Relaxed structures: Im-3m Mo(110) on P63mc MoN(10-10)

9 cells of Mo(110) on 2 of MoN(10-10), with [1-1-1] along [1-213]; the film is strained by +4.4% and −1.8% in the plane and −0.9% along its normal. The learned potential PET-MAD placed the film on the substrate, for up to three pairs of terminations. DFT then relaxed up to 6 Å on each side of the interface, with the rest of the substrate held and the rest of the film rigid, and the same atoms of each slab alone.

The interface (Mo102N48), relaxed in r2SCAN+rVV10:
150
Lattice="5.6371 5.7333 0 -5.6371 5.7333 0 0 0 40.32" pbc="T T F"
N -1.377 2.861 7.02
N -1.415 5.728 7.009
N 4.222 5.728 7.009
N -1.377 8.595 7.02
Mo -0.091 1.385 7.76
Mo -2.741 4.26 7.772
Mo -0.093 4.346 7.759
Mo 2.896 4.26 7.772
Mo -0.091 7.118 7.76
Mo -2.741 7.201 7.773
Mo 2.896 7.201 7.773
Mo -0.092 10.08 7.759
N 1.39 2.864 8.237
N -4.2 5.729 8.241
N 1.437 5.729 8.241
N 1.39 8.597 8.237
N -1.402 1.429 9.323
N -1.393 4.292 9.323
N -1.402 7.163 9.323
N -1.393 10.026 9.323
Mo 2.782 2.87 10.021
Mo 2.782 8.604 10.021
Mo 0.021 2.856 10.136
Mo -5.591 5.734 10.054
Mo -2.838 5.723 10.058
Mo 0.046 5.734 10.054
Mo 2.799 5.723 10.058
Mo 0.021 8.589 10.136
N -4.199 4.301 10.927
N 1.438 4.301 10.927
N -4.188 7.159 10.927
N 1.449 7.159 10.927
N -1.526 2.866 11.75
N -1.351 5.732 11.737
N 4.286 5.732 11.737
N -1.526 8.599 11.75
Mo 0.01 1.549 12.532
Mo 0.01 4.184 12.532
Mo 0.01 7.282 12.532
Mo 0.01 9.918 12.532
Mo -2.809 4.416 12.666
Mo 2.828 4.416 12.666
Mo -2.809 7.051 12.666
Mo 2.828 7.051 12.666
N 1.456 2.867 13.428
N -4.359 5.733 13.426
N 1.278 5.733 13.426
N 1.456 8.6 13.428
N -1.362 1.435 14.255
N -1.363 4.299 14.255
N -1.363 7.168 14.255
N -1.362 10.032 14.255
Mo -2.809 5.733 14.948
Mo 2.828 5.733 14.948
Mo -0.025 2.867 15.081
Mo 2.793 2.867 15.081
Mo -0.025 8.6 15.081
Mo 2.793 8.6 15.081
Mo -5.627 5.733 15.215
Mo 0.01 5.733 15.215
N -4.193 4.303 15.9
N 1.455 4.298 15.897
N -4.185 7.175 15.897
N 1.467 7.168 15.901
N -1.362 2.87 16.737
N -1.54 5.739 16.725
N 4.112 5.723 16.741
N -1.371 8.598 16.74
Mo 0.013 1.332 17.5
Mo 0.013 4.407 17.502
Mo 0.007 7.072 17.479
Mo 0.008 10.114 17.522
Mo -2.809 4.201 17.581
Mo 2.808 4.199 17.622
Mo -2.835 7.274 17.625
Mo 2.838 7.263 17.63
N 1.275 2.883 18.398
N -4.199 5.748 18.4
N 1.458 5.726 18.4
N 1.307 8.579 18.375
N -1.293 1.454 19.201
N -1.371 4.311 19.157
N 4.194 4.277 19.184
N -1.354 7.162 19.151
Mo -2.792 2.875 19.923
Mo -2.729 5.753 20.046
Mo 2.878 5.93 20.028
Mo -2.802 8.52 19.986
Mo -0.019 11.265 20.044
Mo -0.042 5.726 20.058
Mo -0.062 8.636 20.081
Mo -0.044 2.894 20.187
N -4.183 4.273 20.822
N 1.454 7.212 20.836
N 1.296 1.365 20.938
N 1.634 4.351 20.952
Mo -1.152 4.203 22.297
Mo -1.479 7.261 22.254
Mo -0.462 1.047 22.432
Mo 3.456 4.641 22.407
Mo 1.487 2.853 22.471
Mo -3.548 5.548 22.473
Mo 0.937 5.89 22.453
Mo 2.791 7.798 22.479
Mo 0.218 9.431 22.521
Mo -0.694 2.57 24.63
Mo -3.187 3.81 24.615
Mo -1.318 5.736 24.599
Mo 3.067 6.333 24.622
Mo 0.546 7.65 24.601
Mo -1.946 8.907 24.614
Mo 1.166 4.444 24.676
Mo -3.808 7.016 24.677
Mo -0.076 10.871 24.66
Mo -0.389 0.958 26.837
Mo 1.501 2.87 26.846
Mo -1.016 4.14 26.83
Mo 3.377 4.77 26.84
Mo -3.507 5.409 26.83
Mo 0.87 6.054 26.828
Mo -1.624 7.314 26.83
Mo 2.746 7.963 26.828
Mo 0.247 9.232 26.822
Mo -0.695 2.547 29.033
Mo -3.2 3.821 29.033
Mo 1.184 4.458 29.033
Mo -1.321 5.732 29.033
Mo 3.063 6.369 29.033
Mo -3.827 7.006 29.033
Mo 0.557 7.643 29.033
Mo -1.948 8.917 29.033
Mo -0.069 10.828 29.033
Mo -0.38 0.95 31.238
Mo 1.499 2.861 31.238
Mo -1.006 4.135 31.238
Mo 3.378 4.772 31.238
Mo -3.512 5.409 31.238
Mo 0.873 6.046 31.238
Mo -1.633 7.32 31.238
Mo 2.752 7.957 31.238
Mo 0.246 9.232 31.238
Mo -0.695 2.545 33.336
Mo -3.2 3.819 33.336
Mo 1.184 4.456 33.336
Mo -1.321 5.73 33.336
Mo 3.063 6.367 33.336
Mo -3.827 7.004 33.336
Mo 0.558 7.641 33.336
Mo -1.948 8.915 33.336
Mo -0.069 10.826 33.336

The strained slab of Im-3m Mo(110) alone (Mo54), relaxed in r2SCAN+rVV10:
54
Lattice="5.6371 5.7333 0 -5.6371 5.7333 0 0 0 24" pbc="T T F"
Mo -0.358 0.948 6.591
Mo 1.521 2.859 6.591
Mo -0.984 4.133 6.591
Mo 3.4 4.771 6.591
Mo -3.489 5.408 6.591
Mo 0.895 6.045 6.591
Mo -1.61 7.319 6.591
Mo 2.774 7.956 6.591
Mo 0.269 9.23 6.591
Mo -0.671 2.541 8.676
Mo -3.176 3.815 8.676
Mo 1.208 4.452 8.676
Mo -1.298 5.726 8.676
Mo 3.087 6.363 8.676
Mo -3.803 7 8.676
Mo 0.582 7.637 8.676
Mo -1.924 8.912 8.676
Mo -0.045 10.823 8.676
Mo -0.358 0.949 10.89
Mo 1.521 2.86 10.889
Mo -0.984 4.134 10.89
Mo 3.4 4.771 10.889
Mo -3.489 5.408 10.889
Mo 0.895 6.045 10.89
Mo -1.61 7.319 10.889
Mo 2.774 7.956 10.89
Mo 0.269 9.23 10.89
Mo -0.671 2.542 13.095
Mo -3.177 3.816 13.095
Mo 1.208 4.453 13.095
Mo -1.298 5.728 13.095
Mo 3.087 6.364 13.095
Mo -3.803 7.002 13.095
Mo 0.581 7.639 13.095
Mo -1.924 8.913 13.095
Mo -0.045 10.824 13.095
Mo -0.356 0.946 15.3
Mo 1.523 2.857 15.3
Mo -0.983 4.131 15.3
Mo 3.402 4.768 15.3
Mo -3.488 5.405 15.3
Mo 0.896 6.042 15.3
Mo -1.609 7.316 15.3
Mo 2.776 7.953 15.3
Mo 0.27 9.227 15.3
Mo -0.671 2.541 17.398
Mo -3.176 3.815 17.398
Mo 1.208 4.452 17.398
Mo -1.297 5.726 17.398
Mo 3.087 6.363 17.398
Mo -3.803 7 17.398
Mo 0.582 7.637 17.398
Mo -1.924 8.911 17.398
Mo -0.045 10.822 17.398

The interface (Mo102N48), relaxed in r2SCAN+rVV10:
150
Lattice="5.6371 5.7333 0 -5.6371 5.7333 0 0 0 40.32" pbc="T T F"
N -1.426 4.296 7.012
N 4.211 4.296 7.012
N -1.423 7.158 7.012
N 4.214 7.158 7.012
Mo -0.098 2.867 7.747
Mo -2.694 5.731 7.714
Mo 2.943 5.731 7.714
Mo -0.098 8.6 7.747
Mo -2.75 2.859 7.798
Mo -0.059 5.729 7.798
Mo 5.578 5.729 7.798
Mo -2.75 8.592 7.798
N 1.407 4.297 8.225
N -4.233 7.159 8.228
N 1.404 7.159 8.228
N 1.407 10.031 8.225
N -1.361 2.859 9.328
N -1.486 5.726 9.315
N 4.151 5.726 9.315
N -1.361 8.592 9.328
Mo 0.027 4.373 10.049
Mo 0.027 10.106 10.049
Mo 0.027 1.347 10.05
Mo -2.85 4.21 10.111
Mo 2.787 4.21 10.111
Mo 0.027 7.081 10.05
Mo -2.852 7.248 10.109
Mo 2.785 7.248 10.109
N 1.301 2.862 10.921
N -4.188 5.728 10.922
N 1.45 5.728 10.922
N 1.301 8.595 10.921
N -1.379 1.433 11.738
N -1.381 4.3 11.738
N -1.379 7.166 11.738
N -1.381 10.033 11.738
Mo -2.809 2.867 12.46
Mo -2.809 8.6 12.46
Mo -2.844 5.733 12.594
Mo -0.025 5.733 12.594
Mo 2.793 5.733 12.594
Mo 5.612 5.733 12.594
Mo 0.01 2.867 12.727
Mo 0.01 8.6 12.727
N -4.181 4.301 13.421
N 1.456 4.301 13.421
N -4.181 7.165 13.421
N 1.456 7.165 13.421
N -1.54 2.867 14.249
N -1.362 5.733 14.247
N 4.275 5.733 14.247
N -1.54 8.6 14.249
Mo 0.01 1.549 15.01
Mo 0.01 4.184 15.01
Mo 0.01 7.282 15.01
Mo 0.01 9.918 15.01
Mo -2.809 4.416 15.143
Mo 2.828 4.416 15.143
Mo -2.809 7.051 15.143
Mo 2.828 7.051 15.143
N 1.442 2.866 15.904
N -4.36 5.734 15.898
N 1.287 5.73 15.906
N 1.472 8.596 15.893
N -1.349 1.434 16.741
N -1.382 4.297 16.734
N -1.334 7.154 16.724
N -1.402 10.02 16.729
Mo -2.81 5.768 17.427
Mo 2.817 5.761 17.445
Mo -2.835 8.535 17.549
Mo 0.001 8.638 17.508
Mo 0.014 2.912 17.569
Mo 2.814 8.558 17.573
Mo 0.04 5.677 17.698
Mo -0.002 11.403 17.683
N 1.402 1.425 18.4
N -4.169 4.306 18.38
N 1.492 4.268 18.401
N 1.433 7.155 18.396
N -1.407 8.576 19.145
N -1.348 2.887 19.186
N -1.483 5.739 19.155
N 4.094 5.706 19.201
Mo -0.046 1.214 20
Mo -2.768 4.25 20.032
Mo -0.026 4.375 20.013
Mo -0.064 7.132 20.024
Mo -0.035 10.027 19.952
Mo 2.856 4.219 20.136
Mo -2.762 7.184 20.092
Mo 2.87 7.385 20.104
N -4.242 5.696 20.823
N 1.361 8.625 20.836
N 1.583 5.778 20.932
N 1.162 2.799 20.96
Mo -1.294 5.624 22.262
Mo -1.642 8.686 22.303
Mo -0.599 2.482 22.449
Mo 3.314 6.093 22.427
Mo -2.994 3.447 22.514
Mo 1.357 4.297 22.475
Mo -3.713 7 22.467
Mo 0.747 7.339 22.475
Mo 0.077 10.832 22.481
Mo -0.212 0.812 24.634
Mo -0.84 3.975 24.62
Mo 3.552 4.584 24.628
Mo -3.326 5.233 24.604
Mo -1.467 7.15 24.604
Mo 0.41 9.065 24.614
Mo 1.691 2.711 24.684
Mo 1.025 5.867 24.675
Mo 2.923 7.746 24.66
Mo -0.523 2.375 26.84
Mo -3.03 3.649 26.829
Mo 1.355 4.275 26.846
Mo -1.157 5.564 26.833
Mo 3.241 6.188 26.838
Mo -3.651 6.824 26.832
Mo 0.725 7.468 26.835
Mo -1.764 8.737 26.832
Mo 0.111 10.648 26.829
Mo -0.208 0.777 29.037
Mo 1.671 2.688 29.037
Mo -0.834 3.962 29.037
Mo 3.55 4.599 29.037
Mo -3.34 5.236 29.037
Mo 1.045 5.873 29.037
Mo -1.461 7.147 29.037
Mo 2.924 7.784 29.037
Mo 0.419 9.059 29.037
Mo -0.519 2.366 31.242
Mo -3.024 3.64 31.242
Mo 1.36 4.277 31.242
Mo -1.145 5.551 31.242
Mo 3.239 6.188 31.242
Mo -3.651 6.825 31.242
Mo 0.734 7.462 31.242
Mo -1.772 8.736 31.242
Mo 0.107 10.647 31.242
Mo -0.208 0.776 33.34
Mo 1.671 2.687 33.34
Mo -0.834 3.961 33.34
Mo 3.55 4.598 33.34
Mo -3.339 5.235 33.34
Mo 1.045 5.872 33.34
Mo -1.46 7.146 33.34
Mo 2.924 7.783 33.34
Mo 0.419 9.057 33.34
